Relaxed structures: P-3m1 Sb2Te(0001) on Pmna PdP2O6(210)

4 cells of Sb2Te(0001) on 1 of PdP2O6(210), with [11-20] along [001]; the film is strained by +2.9% and −3.9% in the plane and +1.1% along its normal. The learned potential PET-MAD placed the film on the substrate, for up to three pairs of terminations. DFT then relaxed up to 6 Å on each side of the interface, with the rest of the substrate held and the rest of the film rigid, and the same atoms of each slab alone.

The slab of Pmna PdP2O6(210) alone (60 O, 20 P and 10 Pd atoms), relaxed in r2SCAN+rVV10:
90
Lattice="4.148 0 0 0 15.3867 0 0 0 32" pbc="T T F"
O 3.645 0.174 6.897
O 2.579 7.865 6.9
O 1.21 1.699 8.072
O 0.873 9.397 8.077
P 0.17 0.472 8.151
P 1.909 8.164 8.156
O 2.873 3.456 8.67
Pd 1.98 5.273 8.748
O 3.355 11.147 8.687
Pd 0.106 12.961 8.755
O 1.133 7.055 8.88
O 0.948 14.748 8.871
P 2.225 2.192 9.187
P 4.006 9.881 9.194
O 3.31 1.06 9.294
O 2.922 8.748 9.296
O 1.461 2.266 10.486
O 2.866 5.66 10.529
O 0.624 9.95 10.493
O 3.357 13.361 10.526
P 2.071 5.676 11.804
O 1.04 6.885 11.798
P 0.002 13.37 11.804
O 1.033 14.577 11.799
O 1.304 4.465 12.233
O 0.77 12.159 12.226
Pd 2.12 2.647 12.328
Pd 4.107 10.338 12.33
O 2.841 0.791 12.51
O 3.381 8.484 12.51
O 3.111 6.07 12.946
P 0 7.276 12.941
O 3.111 13.763 12.946
P 2.074 14.969 12.941
O 2.841 3.107 14.155
O 0.767 7.267 14.223
O 3.381 10.8 14.155
O 1.307 14.96 14.223
P 2.074 3.097 15.438
O 1.037 4.303 15.432
P 0 10.791 15.438
O 1.037 11.997 15.432
O 1.307 1.889 15.868
O 0.767 9.583 15.868
Pd 2.074 0.05 16.005
Pd 0 7.743 16.005
O 3.381 5.903 16.142
O 2.841 13.596 16.142
O 3.111 3.489 16.579
P 0 4.695 16.573
O 3.111 11.182 16.579
P 2.074 12.389 16.573
O 2.841 0.526 17.788
O 3.381 8.219 17.788
O 0.767 4.686 17.855
O 1.307 12.379 17.855
P 2.074 0.516 19.07
O 1.037 1.723 19.064
P 0 8.21 19.07
O 1.037 9.416 19.064
O 0.772 7.006 19.512
O 1.302 14.699 19.512
Pd 0.036 5.151 19.666
Pd 2.04 12.845 19.666
O 3.375 3.328 19.766
O 2.848 11.02 19.765
O 3.114 0.909 20.216
P 4.141 2.119 20.197
O 3.109 8.602 20.216
P 2.081 9.812 20.196
O 0.79 2.138 21.476
O 3.499 5.543 21.498
O 1.285 9.832 21.477
O 2.728 13.236 21.496
O 1.205 6.742 22.69
O 0.876 14.436 22.69
P 0.116 5.613 22.792
P 1.965 13.306 22.791
O 3.249 0.749 23.164
Pd 4.082 2.527 23.23
O 2.979 8.443 23.162
Pd 2.148 10.221 23.228
O 0.769 4.349 23.309
O 1.312 12.042 23.308
P 2.2 7.316 23.85
O 3.254 6.1 23.914
O 2.975 13.793 23.912
P 4.029 15.009 23.85
O 1.512 7.563 25.105
O 0.57 15.253 25.106

The strained slab of P-3m1 Sb2Te(0001) alone (24 Sb and 12 Te atoms), relaxed in r2SCAN+rVV10:
36
Lattice="4.148 0 0 0 15.3867 0 0 0 28.8" pbc="T T F"
Sb 1.027 2.112 6.689
Sb 3.102 5.959 6.688
Sb 1.027 9.806 6.689
Sb 3.101 13.652 6.689
Sb 3.101 0.801 8.217
Sb 1.028 4.648 8.216
Sb 3.101 8.494 8.216
Sb 1.027 12.341 8.217
Sb 3.101 3.208 10.616
Sb 1.027 7.055 10.617
Sb 3.101 10.901 10.616
Sb 1.027 14.748 10.617
Sb 1.027 1.887 12.137
Sb 3.101 5.733 12.137
Sb 1.027 9.58 12.137
Sb 3.101 13.427 12.137
Te 3.101 0.687 14.738
Te 1.027 4.533 14.738
Te 3.101 8.38 14.738
Te 1.027 12.227 14.738
Sb 3.101 3.232 16.441
Sb 1.027 7.079 16.441
Sb 3.101 10.926 16.441
Sb 1.027 14.772 16.441
Te 1.027 1.838 18.381
Te 3.101 5.684 18.381
Te 1.027 9.531 18.381
Te 3.101 13.378 18.381
Sb 3.103 0.472 20.364
Sb 1.028 4.318 20.364
Sb 3.103 8.165 20.364
Sb 1.028 12.012 20.364
Te 3.101 2.989 22.042
Te 1.027 6.835 22.042
Te 3.101 10.682 22.042
Te 1.027 14.529 22.042

The interface (60 O, 20 P, 10 Pd, 24 Sb and 12 Te atoms), relaxed in r2SCAN+rVV10:
126
Lattice="4.148 0 0 0 15.3867 0 0 0 48" pbc="T T F"
O 3.645 0.174 6.625
O 2.579 7.865 6.628
O 1.21 1.699 7.801
O 0.873 9.397 7.805
P 0.17 0.472 7.879
P 1.909 8.164 7.885
O 2.873 3.456 8.398
O 3.355 11.147 8.415
Pd 1.98 5.273 8.476
Pd 0.106 12.961 8.484
O 1.133 7.055 8.608
O 0.948 14.748 8.599
P 2.225 2.192 8.915
P 4.006 9.881 8.923
O 3.31 1.06 9.023
O 2.922 8.748 9.024
O 1.461 2.266 10.214
O 0.624 9.95 10.222
O 2.866 5.66 10.257
O 3.357 13.361 10.255
P 2.071 5.676 11.532
O 1.04 6.885 11.526
P 0.002 13.37 11.532
O 1.033 14.577 11.527
O 1.304 4.465 11.961
O 0.77 12.159 11.954
Pd 2.12 2.647 12.056
Pd 4.107 10.338 12.058
O 2.841 0.791 12.238
O 3.381 8.484 12.238
O 3.111 6.07 12.674
P 0 7.276 12.669
O 3.111 13.763 12.674
P 2.074 14.969 12.669
O 2.841 3.107 13.883
O 3.381 10.8 13.883
O 0.767 7.267 13.951
O 1.307 14.96 13.951
P 2.074 3.097 15.166
O 1.037 4.303 15.16
P 0 10.791 15.166
O 1.037 11.997 15.16
O 1.307 1.889 15.597
O 0.767 9.583 15.597
Pd 2.074 0.05 15.733
Pd 0 7.743 15.733
O 3.381 5.903 15.87
O 2.841 13.596 15.87
O 3.111 3.489 16.307
P 0 4.695 16.301
O 3.111 11.182 16.307
P 2.074 12.389 16.301
O 2.841 0.526 17.516
O 3.381 8.219 17.516
O 0.767 4.686 17.584
O 1.307 12.379 17.584
P 2.074 0.516 18.798
O 1.037 1.723 18.793
P 0 8.21 18.798
O 1.037 9.416 18.793
Pd 4.102 5.129 19.345
O 0.733 6.987 19.259
Pd 2.121 12.823 19.345
O 1.341 14.681 19.26
O 3.322 3.308 19.357
O 2.9 11.001 19.356
O 3.115 0.924 19.945
P 4.121 2.158 19.899
O 3.107 8.617 19.945
P 2.101 9.851 19.899
O 0.699 2.312 21.198
O 3.289 5.397 21.169
O 1.376 10.005 21.198
O 2.937 13.09 21.169
O 0.941 6.709 22.272
O 1.138 14.403 22.272
P 4.027 5.539 22.459
P 2.199 13.233 22.459
O 3.404 0.651 22.762
O 2.822 8.345 22.762
Pd 3.984 2.519 23.084
O 0.581 4.394 23.135
Pd 2.242 10.213 23.084
O 1.497 12.088 23.134
P 1.957 7.272 23.37
P 0.122 14.965 23.37
O 2.972 6.043 23.553
O 3.255 13.736 23.551
O 1.232 7.562 24.624
O 0.847 15.255 24.623
Te 3.142 2.034 25.559
Te 3.086 9.727 25.558
Te 1.001 5.429 26.243
Te 1.078 13.122 26.242
Sb 1.022 2.915 27.408
Sb 1.059 10.609 27.408
Sb 3.075 6.649 27.963
Sb 3.151 14.342 27.963
Te 3.139 4.319 29.685
Te 3.088 12.012 29.684
Te 1.047 0.418 29.921
Te 1.031 8.112 29.921
Sb 3.112 1.836 31.763
Sb 1.038 5.682 31.763
Sb 3.112 9.529 31.763
Sb 1.038 13.376 31.763
Te 1.04 3.132 33.465
Te 3.114 6.978 33.465
Te 1.04 10.825 33.465
Te 3.114 14.672 33.465
Sb 1.036 0.488 36.066
Sb 3.11 4.335 36.066
Sb 1.036 8.181 36.066
Sb 3.11 12.028 36.066
Sb 3.112 1.816 37.584
Sb 1.038 5.662 37.584
Sb 3.112 9.509 37.584
Sb 1.038 13.356 37.584
Sb 1.038 3.186 39.912
Sb 3.112 7.033 39.912
Sb 1.038 10.88 39.912
Sb 3.112 14.726 39.912
Sb 1.038 0.67 41.438
Sb 3.112 4.516 41.438
Sb 1.038 8.363 41.438
Sb 3.112 12.21 41.438

The strained slab of P-3m1 Sb2Te(0001) alone (24 Sb and 12 Te atoms), relaxed in r2SCAN+rVV10:
36
Lattice="4.148 0 0 0 15.3867 0 0 0 28.8" pbc="T T F"
Te 3.112 1.571 6.74
Te 1.038 5.418 6.74
Te 3.112 9.265 6.74
Te 1.038 13.111 6.74
Sb 1.037 2.906 8.418
Sb 3.111 6.753 8.418
Sb 1.037 10.6 8.418
Sb 3.111 14.446 8.418
Te 1.037 0.411 10.394
Te 3.111 4.258 10.394
Te 1.037 8.105 10.394
Te 3.111 11.951 10.394
Sb 3.109 1.808 12.356
Sb 1.035 5.655 12.356
Sb 3.109 9.502 12.356
Sb 1.035 13.348 12.356
Te 1.037 3.104 14.058
Te 3.111 6.951 14.058
Te 1.037 10.798 14.058
Te 3.111 14.644 14.058
Sb 1.033 0.461 16.659
Sb 3.107 4.307 16.659
Sb 1.033 8.154 16.659
Sb 3.107 12.001 16.659
Sb 3.109 1.788 18.177
Sb 1.035 5.635 18.177
Sb 3.109 9.482 18.177
Sb 1.035 13.328 18.177
Sb 1.035 3.159 20.505
Sb 3.109 7.006 20.505
Sb 1.035 10.852 20.505
Sb 3.109 14.699 20.505
Sb 1.035 0.642 22.031
Sb 3.109 4.489 22.031
Sb 1.035 8.336 22.031
Sb 3.109 12.182 22.031
